Relaxed structures from a DFT study of these cases:
- a 2-atom Ni cluster on Ta(110)
- a single Ni adatom on Ta(110)
- a 3-atom Ni cluster on Ta(110)
- a 4-atom Ni cluster on Ta(110)
- a 5-atom Ni cluster on Ta(110)
- a 6-atom Ni cluster on Ta(110)

They can include metastable forms and reference structures, such as a clean host or a free molecule. Learned potentials proposed many of the starting structures, and made any amorphous part.

A slab (Ni4Ta96), relaxed in r2SCAN+rVV10 with the first 48 atoms held:
100
Lattice="11.4114 -8.0691 0 7.6076 10.7588 0 0 0 25.5" pbc="T T F"
Ta 7.608 -5.379 2
Ta 10.46 -5.379 2
Ta 3.804 -2.69 2
Ta 6.657 -2.69 2
Ta 9.51 -2.69 2
Ta 12.362 -2.69 2
Ta 0 0 2
Ta 2.853 0 2
Ta 5.706 0 2
Ta 8.559 0 2
Ta 11.411 0 2
Ta 14.264 0 2
Ta 1.902 2.69 2
Ta 4.755 2.69 2
Ta 7.608 2.69 2
Ta 10.46 2.69 2
Ta 13.313 2.69 2
Ta 16.166 2.69 2
Ta 3.804 5.379 2
Ta 6.657 5.379 2
Ta 9.51 5.379 2
Ta 12.362 5.379 2
Ta 5.706 8.069 2
Ta 8.559 8.069 2
Ta 9.51 -6.724 4.329
Ta 5.706 -4.035 4.329
Ta 8.559 -4.035 4.329
Ta 11.411 -4.035 4.329
Ta 1.902 -1.345 4.329
Ta 4.755 -1.345 4.329
Ta 7.608 -1.345 4.329
Ta 10.46 -1.345 4.329
Ta 13.313 -1.345 4.329
Ta 0.951 1.345 4.329
Ta 3.804 1.345 4.329
Ta 6.657 1.345 4.329
Ta 9.51 1.345 4.329
Ta 12.362 1.345 4.329
Ta 15.215 1.345 4.329
Ta 2.853 4.035 4.329
Ta 5.706 4.035 4.329
Ta 8.559 4.035 4.329
Ta 11.411 4.035 4.329
Ta 14.264 4.035 4.329
Ta 4.755 6.724 4.329
Ta 7.608 6.724 4.329
Ta 10.46 6.724 4.329
Ta 6.657 9.414 4.329
Ta 10.464 -5.381 6.633
Ta 3.811 -2.676 6.616
Ta 6.656 -2.688 6.632
Ta 9.499 -2.706 6.615
Ta 12.351 -2.701 6.63
Ta 2.85 0.001 6.63
Ta 5.706 0.007 6.641
Ta 8.546 -0.02 6.624
Ta 11.41 -0.001 6.649
Ta 1.906 2.692 6.639
Ta 7.6 2.674 6.635
Ta 10.468 2.686 6.643
Ta 13.326 2.713 6.643
Ta 16.179 2.697 6.622
Ta 9.508 5.372 6.649
Ta 12.378 5.401 6.619
Ta 15.217 5.376 6.635
Ta 7.607 10.751 6.64
Ta 15.215 -2.677 6.673
Ta 14.258 0.008 6.652
Ta 4.757 2.702 6.652
Ta 6.659 5.378 6.673
Ta 5.699 8.059 6.671
Ta 8.552 8.056 6.671
Ta 9.518 -6.722 8.864
Ta 5.725 -4.038 8.883
Ta 8.557 -4.035 8.867
Ta 11.421 -4.049 8.889
Ta 10.427 -1.395 8.907
Ta 13.254 -1.382 8.915
Ta 1.894 -1.316 8.888
Ta 4.755 -1.347 8.868
Ta 7.588 -1.342 8.887
Ta 0.951 1.345 8.869
Ta 3.794 1.332 8.862
Ta 9.496 1.264 8.915
Ta 6.633 1.365 8.893
Ta 12.398 1.396 8.936
Ta 15.267 1.375 8.899
Ta 2.869 4.014 8.888
Ta 8.547 3.964 8.926
Ta 14.291 4.044 8.915
Ta 5.694 4.07 8.909
Ta 11.42 4.12 8.9
Ta 10.47 6.79 8.885
Ta 6.685 9.394 8.892
Ta 16.123 -1.305 8.966
Ta 7.635 6.669 8.963
Ni 13.993 0.151 10.627
Ni 10.527 2.639 10.64
Ni 9.759 5.167 10.63
Ni 11.339 0.135 10.671

A slab (Ni4Ta96), relaxed in RPBE with the first 48 atoms held:
100
Lattice="11.5673 -8.1793 0 7.7115 10.9058 0 0 0 25.8483" pbc="T T F"
Ta 7.712 -5.453 2.027
Ta 10.603 -5.452 2.027
Ta 3.856 -2.727 2.027
Ta 6.748 -2.727 2.027
Ta 9.64 -2.727 2.027
Ta 12.531 -2.727 2.027
Ta 0 0 2.027
Ta 2.892 0 2.027
Ta 5.784 0 2.027
Ta 8.676 0 2.027
Ta 11.567 0 2.027
Ta 14.459 0 2.027
Ta 1.928 2.727 2.027
Ta 4.82 2.727 2.027
Ta 7.712 2.727 2.027
Ta 10.603 2.727 2.027
Ta 13.495 2.727 2.027
Ta 16.387 2.727 2.027
Ta 3.856 5.452 2.027
Ta 6.748 5.452 2.027
Ta 9.64 5.452 2.027
Ta 12.531 5.452 2.027
Ta 5.784 8.179 2.027
Ta 8.676 8.179 2.027
Ta 9.64 -6.816 4.388
Ta 5.784 -4.09 4.388
Ta 8.676 -4.09 4.388
Ta 11.567 -4.09 4.388
Ta 1.928 -1.363 4.388
Ta 4.82 -1.363 4.388
Ta 7.712 -1.363 4.388
Ta 10.603 -1.363 4.388
Ta 13.495 -1.363 4.388
Ta 0.964 1.363 4.388
Ta 3.856 1.363 4.388
Ta 6.748 1.363 4.388
Ta 9.64 1.363 4.388
Ta 12.531 1.363 4.388
Ta 15.423 1.363 4.388
Ta 2.892 4.09 4.388
Ta 5.784 4.09 4.388
Ta 8.676 4.09 4.388
Ta 11.567 4.09 4.388
Ta 14.459 4.09 4.388
Ta 4.82 6.816 4.388
Ta 7.712 6.816 4.388
Ta 10.603 6.816 4.388
Ta 6.748 9.542 4.388
Ta 10.597 -5.454 6.733
Ta 13.484 -5.465 6.707
Ta 3.869 -2.709 6.708
Ta 6.759 -2.714 6.708
Ta 9.645 -2.725 6.733
Ta 2.888 0 6.731
Ta 5.788 0 6.731
Ta 8.686 0.001 6.737
Ta 11.579 0.001 6.741
Ta 4.807 2.709 6.708
Ta 7.695 2.71 6.722
Ta 10.589 2.712 6.73
Ta 16.375 2.726 6.741
Ta 19.269 2.726 6.737
Ta 3.864 5.456 6.742
Ta 6.752 5.455 6.74
Ta 9.635 5.45 6.74
Ta 12.523 5.45 6.742
Ta 5.798 8.194 6.729
Ta 8.693 8.196 6.722
Ta 12.539 -2.723 6.752
Ta 14.468 -0.001 6.763
Ta 13.486 2.727 6.763
Ta 15.415 5.449 6.752
Ta 12.535 -6.804 8.974
Ta 5.83 -4.06 9.01
Ta 8.698 -4.094 9.001
Ta 11.545 -4.085 9.001
Ta 14.412 -4.12 9.009
Ta 4.806 -1.35 8.992
Ta 7.708 -1.376 8.974
Ta 10.619 -1.362 8.982
Ta 1.903 -1.345 9.003
Ta 6.773 1.346 9.003
Ta 12.547 1.336 9.016
Ta 3.869 1.35 8.992
Ta 9.667 1.357 9.013
Ta 15.407 1.391 9.016
Ta 18.288 1.37 9.012
Ta 5.713 4.056 9.025
Ta 8.604 4.055 9.047
Ta 11.509 4.057 9.046
Ta 17.335 4.088 8.983
Ta 4.878 6.849 9.046
Ta 10.673 6.849 9.025
Ta 7.783 6.851 9.047
Ta 13.548 -1.398 9.057
Ta 14.408 4.123 9.057
Ni 4.146 5.282 10.804
Ni 6.846 5.392 10.826
Ni 9.531 5.52 10.826
Ni 12.236 5.626 10.804

A slab (Ni5Ta96), relaxed in r2SCAN+rVV10 with the first 48 atoms held:
101
Lattice="11.4114 -8.0691 0 7.6076 10.7588 0 0 0 25.5" pbc="T T F"
Ta 7.608 -5.379 2
Ta 10.46 -5.379 2
Ta 3.804 -2.69 2
Ta 6.657 -2.69 2
Ta 9.51 -2.69 2
Ta 12.362 -2.69 2
Ta 0 0 2
Ta 2.853 0 2
Ta 5.706 0 2
Ta 8.559 0 2
Ta 11.411 0 2
Ta 14.264 0 2
Ta 1.902 2.69 2
Ta 4.755 2.69 2
Ta 7.608 2.69 2
Ta 10.46 2.69 2
Ta 13.313 2.69 2
Ta 16.166 2.69 2
Ta 3.804 5.379 2
Ta 6.657 5.379 2
Ta 9.51 5.379 2
Ta 12.362 5.379 2
Ta 5.706 8.069 2
Ta 8.559 8.069 2
Ta 9.51 -6.724 4.329
Ta 5.706 -4.035 4.329
Ta 8.559 -4.035 4.329
Ta 11.411 -4.035 4.329
Ta 1.902 -1.345 4.329
Ta 4.755 -1.345 4.329
Ta 7.608 -1.345 4.329
Ta 10.46 -1.345 4.329
Ta 13.313 -1.345 4.329
Ta 0.951 1.345 4.329
Ta 3.804 1.345 4.329
Ta 6.657 1.345 4.329
Ta 9.51 1.345 4.329
Ta 12.362 1.345 4.329
Ta 15.215 1.345 4.329
Ta 2.853 4.035 4.329
Ta 5.706 4.035 4.329
Ta 8.559 4.035 4.329
Ta 11.411 4.035 4.329
Ta 14.264 4.035 4.329
Ta 4.755 6.724 4.329
Ta 7.608 6.724 4.329
Ta 10.46 6.724 4.329
Ta 6.657 9.414 4.329
Ta 7.608 -5.379 6.641
Ta 10.447 -5.398 6.615
Ta 13.313 -5.372 6.645
Ta 3.811 -2.673 6.623
Ta 6.653 -2.681 6.645
Ta 9.498 -2.71 6.624
Ta 12.365 -2.681 6.646
Ta 15.228 -2.667 6.64
Ta 5.701 0.013 6.646
Ta 8.545 -0.022 6.635
Ta 14.278 0.022 6.635
Ta 7.595 2.667 6.64
Ta 10.458 2.681 6.646
Ta 13.324 2.71 6.624
Ta 16.17 2.681 6.645
Ta 9.51 5.372 6.646
Ta 12.376 5.398 6.615
Ta 5.711 8.057 6.646
Ta 7.6 10.742 6.623
Ta 2.852 0.008 6.658
Ta 11.411 0 6.651
Ta 4.749 2.701 6.667
Ta 6.663 5.368 6.667
Ta 8.56 8.061 6.658
Ta 9.502 -6.707 8.88
Ta 11.397 -4.104 8.9
Ta 8.528 -4.009 8.891
Ta 14.267 -3.963 8.925
Ta 10.444 -1.423 8.923
Ta 1.902 -1.345 8.913
Ta 4.75 -1.335 8.866
Ta 7.585 -1.323 8.906
Ta 13.317 -1.26 8.93
Ta 0.941 1.295 8.897
Ta 9.506 1.26 8.93
Ta 15.238 1.323 8.906
Ta 3.75 1.387 8.942
Ta 6.626 1.356 8.904
Ta 12.378 1.423 8.924
Ta 5.706 4.035 8.926
Ta 8.556 3.963 8.926
Ta 14.295 4.01 8.891
Ta 11.427 4.104 8.9
Ta 4.785 6.713 8.904
Ta 7.661 6.682 8.941
Ta 13.321 6.707 8.88
Ta 10.471 6.774 8.897
Ta 6.661 9.404 8.866
Ni 13.031 -5.127 10.639
Ni 9.794 5.125 10.64
Ni 12.229 -2.579 10.656
Ni 11.411 0 10.659
Ni 10.594 2.579 10.656

A slab (Ni5Ta96), relaxed in r2SCAN+rVV10 with the first 48 atoms held:
101
Lattice="11.4114 -8.0691 0 7.6076 10.7588 0 0 0 25.5" pbc="T T F"
Ta 7.608 -5.379 2
Ta 10.46 -5.379 2
Ta 3.804 -2.69 2
Ta 6.657 -2.69 2
Ta 9.51 -2.69 2
Ta 12.362 -2.69 2
Ta 0 0 2
Ta 2.853 0 2
Ta 5.706 0 2
Ta 8.559 0 2
Ta 11.411 0 2
Ta 14.264 0 2
Ta 1.902 2.69 2
Ta 4.755 2.69 2
Ta 7.608 2.69 2
Ta 10.46 2.69 2
Ta 13.313 2.69 2
Ta 16.166 2.69 2
Ta 3.804 5.379 2
Ta 6.657 5.379 2
Ta 9.51 5.379 2
Ta 12.362 5.379 2
Ta 5.706 8.069 2
Ta 8.559 8.069 2
Ta 9.51 -6.724 4.329
Ta 5.706 -4.035 4.329
Ta 8.559 -4.035 4.329
Ta 11.411 -4.035 4.329
Ta 1.902 -1.345 4.329
Ta 4.755 -1.345 4.329
Ta 7.608 -1.345 4.329
Ta 10.46 -1.345 4.329
Ta 13.313 -1.345 4.329
Ta 0.951 1.345 4.329
Ta 3.804 1.345 4.329
Ta 6.657 1.345 4.329
Ta 9.51 1.345 4.329
Ta 12.362 1.345 4.329
Ta 15.215 1.345 4.329
Ta 2.853 4.035 4.329
Ta 5.706 4.035 4.329
Ta 8.559 4.035 4.329
Ta 11.411 4.035 4.329
Ta 14.264 4.035 4.329
Ta 4.755 6.724 4.329
Ta 7.608 6.724 4.329
Ta 10.46 6.724 4.329
Ta 6.657 9.414 4.329
Ta 7.61 -5.376 6.637
Ta 13.296 -5.402 6.617
Ta 3.812 -2.692 6.637
Ta 6.667 -2.687 6.643
Ta 2.841 -0.02 6.623
Ta 5.695 -0.016 6.638
Ta 17.126 0.017 6.635
Ta 4.737 2.669 6.621
Ta 16.158 2.69 6.639
Ta 19.006 2.682 6.618
Ta 3.827 5.394 6.626
Ta 6.678 5.406 6.615
Ta 9.521 5.393 6.632
Ta 12.361 5.374 6.639
Ta 8.572 8.085 6.619
Ta 10.459 -5.375 6.652
Ta 9.52 -2.683 6.659
Ta 12.372 -2.69 6.687
Ta 8.561 0.007 6.678
Ta 11.41 -0.004 6.662
Ta 14.262 -0.004 6.665
Ta 7.599 2.694 6.657
Ta 10.453 2.686 6.674
Ta 13.306 2.68 6.653
Ta 12.306 -6.759 8.895
Ta 11.406 -4.055 8.945
Ta 8.562 -4.036 8.88
Ta 14.238 -4.039 8.87
Ta 4.789 -1.366 8.9
Ta 7.639 -1.373 8.905
Ta 10.471 -1.331 8.901
Ta 3.749 1.289 8.925
Ta 6.63 1.277 8.935
Ta 12.34 1.322 8.897
Ta 15.186 1.37 8.892
Ta 18.055 1.37 8.89
Ta 5.722 4.027 8.862
Ta 11.442 4.022 8.899
Ta 14.273 4.045 8.87
Ta 17.088 4.039 8.89
Ta 8.598 4.09 8.928
Ta 10.481 6.72 8.889
Ta 13.307 6.719 8.865
Ta 4.801 6.782 8.93
Ta 7.653 6.785 8.903
Ta 9.526 9.399 8.889
Ta 13.349 -1.346 8.973
Ta 9.473 1.379 8.971
Ni 2.198 2.548 10.635
Ni 7.323 2.874 10.646
Ni 4.016 5.183 10.627
Ni 6.594 5.351 10.644
Ni 4.769 2.744 10.678

A slab (Ni5Ta96, net moment 0.6 μB), relaxed in r2SCAN+rVV10 with the first 48 atoms held:
101
Lattice="11.4114 -8.0691 0 7.6076 10.7588 0 0 0 25.5" pbc="T T F"
Ta 7.608 -5.379 2
Ta 10.46 -5.379 2
Ta 3.804 -2.69 2
Ta 6.657 -2.69 2
Ta 9.51 -2.69 2
Ta 12.362 -2.69 2
Ta 0 0 2
Ta 2.853 0 2
Ta 5.706 0 2
Ta 8.559 0 2
Ta 11.411 0 2
Ta 14.264 0 2
Ta 1.902 2.69 2
Ta 4.755 2.69 2
Ta 7.608 2.69 2
Ta 10.46 2.69 2
Ta 13.313 2.69 2
Ta 16.166 2.69 2
Ta 3.804 5.379 2
Ta 6.657 5.379 2
Ta 9.51 5.379 2
Ta 12.362 5.379 2
Ta 5.706 8.069 2
Ta 8.559 8.069 2
Ta 9.51 -6.724 4.329
Ta 5.706 -4.035 4.329
Ta 8.559 -4.035 4.329
Ta 11.411 -4.035 4.329
Ta 1.902 -1.345 4.329
Ta 4.755 -1.345 4.329
Ta 7.608 -1.345 4.329
Ta 10.46 -1.345 4.329
Ta 13.313 -1.345 4.329
Ta 0.951 1.345 4.329
Ta 3.804 1.345 4.329
Ta 6.657 1.345 4.329
Ta 9.51 1.345 4.329
Ta 12.362 1.345 4.329
Ta 15.215 1.345 4.329
Ta 2.853 4.035 4.329
Ta 5.706 4.035 4.329
Ta 8.559 4.035 4.329
Ta 11.411 4.035 4.329
Ta 14.264 4.035 4.329
Ta 4.755 6.724 4.329
Ta 7.608 6.724 4.329
Ta 10.46 6.724 4.329
Ta 6.657 9.414 4.329
Ta 10.46 -5.379 6.632
Ta 13.31 -5.37 6.638
Ta 3.825 -2.66 6.599
Ta 6.672 -2.7 6.626
Ta 9.52 -2.69 6.638
Ta 2.838 0.011 6.626
Ta 5.685 -0.029 6.599
Ta 8.554 -0.014 6.639
Ta 4.743 2.681 6.639
Ta 7.592 2.668 6.618
Ta 19.009 2.69 6.638
Ta 9.525 5.401 6.618
Ta 12.374 5.389 6.639
Ta 15.219 5.37 6.639
Ta 8.563 8.083 6.639
Ta 12.372 -2.677 6.655
Ta 11.41 0.016 6.677
Ta 14.264 0 6.661
Ta 10.445 2.7 6.674
Ta 13.298 2.686 6.677
Ta 16.157 2.677 6.655
Ta 3.819 5.383 6.677
Ta 6.672 5.369 6.674
Ta 5.707 8.053 6.677
Ta 6.572 1.225 8.827
Ta 10.545 6.844 8.827
Ta 9.515 -6.716 8.869
Ta 12.357 -6.72 8.875
Ta 5.762 -4.045 8.884
Ta 8.564 -4.038 8.875
Ta 11.406 -4.043 8.869
Ta 14.227 -4.014 8.898
Ta 7.637 -1.394 8.884
Ta 10.493 -1.373 8.899
Ta 1.873 -1.295 8.884
Ta 4.755 -1.345 8.877
Ta 13.334 -1.315 8.898
Ta 9.474 1.269 8.945
Ta 15.194 1.315 8.898
Ta 3.747 1.356 8.884
Ta 18.036 1.373 8.898
Ta 5.646 3.976 8.945
Ta 8.559 4.035 8.928
Ta 14.302 4.014 8.899
Ta 11.471 4.093 8.945
Ta 7.643 6.8 8.945
Ta 12.31 1.382 8.982
Ta 4.807 6.687 8.982
Ni 7.559 2.62 10.571
Ni 9.559 5.448 10.571
Ni 10.132 2.922 10.665
Ni 6.986 5.147 10.665
Ni 8.559 4.035 12.092

A slab (Ni5Ta96), relaxed in RPBE with the first 48 atoms held:
101
Lattice="11.5673 -8.1793 0 7.7115 10.9058 0 0 0 25.8483" pbc="T T F"
Ta 7.712 -5.453 2.027
Ta 10.603 -5.452 2.027
Ta 3.856 -2.727 2.027
Ta 6.748 -2.727 2.027
Ta 9.64 -2.727 2.027
Ta 12.531 -2.727 2.027
Ta 0 0 2.027
Ta 2.892 0 2.027
Ta 5.784 0 2.027
Ta 8.676 0 2.027
Ta 11.567 0 2.027
Ta 14.459 0 2.027
Ta 1.928 2.727 2.027
Ta 4.82 2.727 2.027
Ta 7.712 2.727 2.027
Ta 10.603 2.727 2.027
Ta 13.495 2.727 2.027
Ta 16.387 2.727 2.027
Ta 3.856 5.452 2.027
Ta 6.748 5.452 2.027
Ta 9.64 5.452 2.027
Ta 12.531 5.452 2.027
Ta 5.784 8.179 2.027
Ta 8.676 8.179 2.027
Ta 9.64 -6.816 4.388
Ta 5.784 -4.09 4.388
Ta 8.676 -4.09 4.388
Ta 11.567 -4.09 4.388
Ta 1.928 -1.363 4.388
Ta 4.82 -1.363 4.388
Ta 7.712 -1.363 4.388
Ta 10.603 -1.363 4.388
Ta 13.495 -1.363 4.388
Ta 0.964 1.363 4.388
Ta 3.856 1.363 4.388
Ta 6.748 1.363 4.388
Ta 9.64 1.363 4.388
Ta 12.531 1.363 4.388
Ta 15.423 1.363 4.388
Ta 2.892 4.09 4.388
Ta 5.784 4.09 4.388
Ta 8.676 4.09 4.388
Ta 11.567 4.09 4.388
Ta 14.459 4.09 4.388
Ta 4.82 6.816 4.388
Ta 7.712 6.816 4.388
Ta 10.603 6.816 4.388
Ta 6.748 9.542 4.388
Ta 7.712 -5.453 6.734
Ta 10.593 -5.472 6.71
Ta 13.496 -5.446 6.738
Ta 3.866 -2.706 6.712
Ta 6.749 -2.719 6.736
Ta 9.633 -2.748 6.718
Ta 12.535 -2.72 6.742
Ta 15.434 -2.703 6.731
Ta 2.891 0.01 6.749
Ta 5.781 0.01 6.739
Ta 8.667 -0.023 6.726
Ta 11.567 0 6.747
Ta 14.468 0.023 6.726
Ta 7.7 2.703 6.731
Ta 10.599 2.72 6.742
Ta 13.501 2.748 6.717
Ta 16.386 2.719 6.736
Ta 9.639 5.446 6.738
Ta 12.542 5.472 6.71
Ta 5.786 8.169 6.739
Ta 8.677 8.169 6.749
Ta 7.702 10.885 6.712
Ta 4.814 2.737 6.759
Ta 6.754 5.443 6.759
Ta 9.631 -6.805 8.986
Ta 11.566 -4.167 9.032
Ta 8.66 -4.07 8.998
Ta 14.465 -4.018 9.044
Ta 1.928 -1.363 9.014
Ta 4.818 -1.351 8.979
Ta 10.599 -1.448 9.05
Ta 7.702 -1.346 9.01
Ta 0.951 1.308 9.008
Ta 15.433 1.346 9.01
Ta 6.724 1.371 9.01
Ta 12.535 1.448 9.05
Ta 8.67 4.019 9.044
Ta 5.784 4.09 9.03
Ta 14.475 4.07 8.998
Ta 11.569 4.167 9.032
Ta 4.843 6.808 9.01
Ta 13.504 6.805 8.986
Ta 10.617 6.871 9.008
Ta 6.75 9.531 8.979
Ta 13.497 -1.276 9.05
Ta 9.637 1.276 9.051
Ta 3.805 1.404 9.053
Ta 7.763 6.775 9.054
Ni 13.265 -5.262 10.801
Ni 12.429 -2.639 10.828
Ni 11.567 0 10.834
Ni 10.706 2.639 10.829
Ni 9.87 5.262 10.801

A slab (Ni5Ta96), relaxed in RPBE with the first 48 atoms held:
101
Lattice="11.5673 -8.1793 0 7.7115 10.9058 0 0 0 25.8483" pbc="T T F"
Ta 7.712 -5.453 2.027
Ta 10.603 -5.452 2.027
Ta 3.856 -2.727 2.027
Ta 6.748 -2.727 2.027
Ta 9.64 -2.727 2.027
Ta 12.531 -2.727 2.027
Ta 0 0 2.027
Ta 2.892 0 2.027
Ta 5.784 0 2.027
Ta 8.676 0 2.027
Ta 11.567 0 2.027
Ta 14.459 0 2.027
Ta 1.928 2.727 2.027
Ta 4.82 2.727 2.027
Ta 7.712 2.727 2.027
Ta 10.603 2.727 2.027
Ta 13.495 2.727 2.027
Ta 16.387 2.727 2.027
Ta 3.856 5.452 2.027
Ta 6.748 5.452 2.027
Ta 9.64 5.452 2.027
Ta 12.531 5.452 2.027
Ta 5.784 8.179 2.027
Ta 8.676 8.179 2.027
Ta 9.64 -6.816 4.388
Ta 5.784 -4.09 4.388
Ta 8.676 -4.09 4.388
Ta 11.567 -4.09 4.388
Ta 1.928 -1.363 4.388
Ta 4.82 -1.363 4.388
Ta 7.712 -1.363 4.388
Ta 10.603 -1.363 4.388
Ta 13.495 -1.363 4.388
Ta 0.964 1.363 4.388
Ta 3.856 1.363 4.388
Ta 6.748 1.363 4.388
Ta 9.64 1.363 4.388
Ta 12.531 1.363 4.388
Ta 15.423 1.363 4.388
Ta 2.892 4.09 4.388
Ta 5.784 4.09 4.388
Ta 8.676 4.09 4.388
Ta 11.567 4.09 4.388
Ta 14.459 4.09 4.388
Ta 4.82 6.816 4.388
Ta 7.712 6.816 4.388
Ta 10.603 6.816 4.388
Ta 6.748 9.542 4.388
Ta 10.603 -5.453 6.724
Ta 13.492 -5.443 6.73
Ta 3.877 -2.696 6.69
Ta 6.764 -2.738 6.717
Ta 9.65 -2.726 6.73
Ta 12.541 -2.713 6.746
Ta 2.876 0.012 6.717
Ta 5.763 -0.03 6.69
Ta 8.67 -0.013 6.73
Ta 4.809 2.717 6.73
Ta 7.697 2.706 6.711
Ta 16.377 2.713 6.746
Ta 19.268 2.726 6.73
Ta 15.427 5.443 6.73
Ta 9.654 5.474 6.711
Ta 12.542 5.463 6.73
Ta 8.681 8.193 6.73
Ta 11.565 0.017 6.768
Ta 14.459 0 6.751
Ta 10.588 2.738 6.767
Ta 13.478 2.723 6.768
Ta 6.764 5.442 6.767
Ta 3.873 5.456 6.768
Ta 5.786 8.162 6.768
Ta 6.663 1.244 8.944
Ta 10.688 6.936 8.945
Ta 9.644 -6.81 8.98
Ta 12.523 -6.81 8.986
Ta 5.84 -4.1 8.992
Ta 8.684 -4.096 8.986
Ta 11.563 -4.096 8.98
Ta 14.428 -4.068 9.007
Ta 4.82 -1.363 8.985
Ta 7.74 -1.413 8.992
Ta 10.634 -1.386 9.007
Ta 1.899 -1.314 8.992
Ta 13.518 -1.331 9.006
Ta 15.4 1.331 9.006
Ta 3.8 1.374 8.992
Ta 18.285 1.386 9.007
Ta 14.49 4.068 9.007
Ta 9.599 1.294 9.065
Ta 12.475 1.403 9.089
Ta 5.732 4.028 9.065
Ta 8.675 4.089 9.069
Ta 11.619 4.151 9.065
Ta 4.876 6.776 9.089
Ta 7.752 6.886 9.065
Ni 7.657 2.648 10.748
Ni 9.695 5.531 10.748
Ni 10.278 2.957 10.841
Ni 7.073 5.223 10.84
Ni 8.675 4.09 12.329

A slab (Ni6Ta96), relaxed in r2SCAN+rVV10 with the first 48 atoms held:
102
Lattice="11.4114 -8.0691 0 7.6076 10.7588 0 0 0 25.5" pbc="T T F"
Ta 7.608 -5.379 2
Ta 10.46 -5.379 2
Ta 3.804 -2.69 2
Ta 6.657 -2.69 2
Ta 9.51 -2.69 2
Ta 12.362 -2.69 2
Ta 0 0 2
Ta 2.853 0 2
Ta 5.706 0 2
Ta 8.559 0 2
Ta 11.411 0 2
Ta 14.264 0 2
Ta 1.902 2.69 2
Ta 4.755 2.69 2
Ta 7.608 2.69 2
Ta 10.46 2.69 2
Ta 13.313 2.69 2
Ta 16.166 2.69 2
Ta 3.804 5.379 2
Ta 6.657 5.379 2
Ta 9.51 5.379 2
Ta 12.362 5.379 2
Ta 5.706 8.069 2
Ta 8.559 8.069 2
Ta 9.51 -6.724 4.329
Ta 5.706 -4.035 4.329
Ta 8.559 -4.035 4.329
Ta 11.411 -4.035 4.329
Ta 1.902 -1.345 4.329
Ta 4.755 -1.345 4.329
Ta 7.608 -1.345 4.329
Ta 10.46 -1.345 4.329
Ta 13.313 -1.345 4.329
Ta 0.951 1.345 4.329
Ta 3.804 1.345 4.329
Ta 6.657 1.345 4.329
Ta 9.51 1.345 4.329
Ta 12.362 1.345 4.329
Ta 15.215 1.345 4.329
Ta 2.853 4.035 4.329
Ta 5.706 4.035 4.329
Ta 8.559 4.035 4.329
Ta 11.411 4.035 4.329
Ta 14.264 4.035 4.329
Ta 4.755 6.724 4.329
Ta 7.608 6.724 4.329
Ta 10.46 6.724 4.329
Ta 6.657 9.414 4.329
Ta 11.409 -8.064 6.637
Ta 7.612 -5.377 6.634
Ta 10.463 -5.368 6.647
Ta 13.301 -5.392 6.638
Ta 6.649 -2.704 6.631
Ta 2.838 -0.016 6.63
Ta 5.684 -0.032 6.612
Ta 17.124 0.014 6.631
Ta 4.744 2.658 6.619
Ta 7.619 2.722 6.619
Ta 10.473 2.702 6.639
Ta 13.311 2.678 6.647
Ta 16.162 2.687 6.634
Ta 6.679 5.412 6.613
Ta 9.525 5.396 6.63
Ta 12.365 5.375 6.637
Ta 8.565 8.082 6.622
Ta 11.405 8.056 6.621
Ta 9.514 -2.676 6.678
Ta 12.367 -2.685 6.68
Ta 8.554 0.007 6.662
Ta 11.406 -0.005 6.68
Ta 14.26 -0.013 6.678
Ta 3.808 5.372 6.662
Ta 6.672 1.32 8.84
Ta 5.69 4.06 8.84
Ta 12.333 -6.707 8.893
Ta 8.573 -4.061 8.893
Ta 14.219 -4.092 8.942
Ta 11.387 -4.001 8.908
Ta 4.723 -1.393 8.918
Ta 7.571 -1.405 8.926
Ta 16.203 -1.284 8.926
Ta 3.775 1.278 8.94
Ta 12.387 1.311 8.908
Ta 9.555 1.402 8.942
Ta 15.201 1.372 8.893
Ta 18.059 1.358 8.887
Ta 11.441 4.018 8.893
Ta 14.269 4.045 8.863
Ta 17.113 4.024 8.863
Ta 8.588 4.102 8.94
Ta 10.479 6.721 8.889
Ta 13.322 6.711 8.888
Ta 7.64 6.772 8.919
Ta 9.491 9.418 8.889
Ta 13.346 -1.389 8.976
Ta 10.428 -1.3 8.976
Ni 8.246 0.236 10.642
Ni 4.117 5.143 10.642
Ni 5.637 0.203 10.657
Ni 4.908 2.688 10.663
Ni 7.456 2.691 10.663
Ni 6.726 5.176 10.657
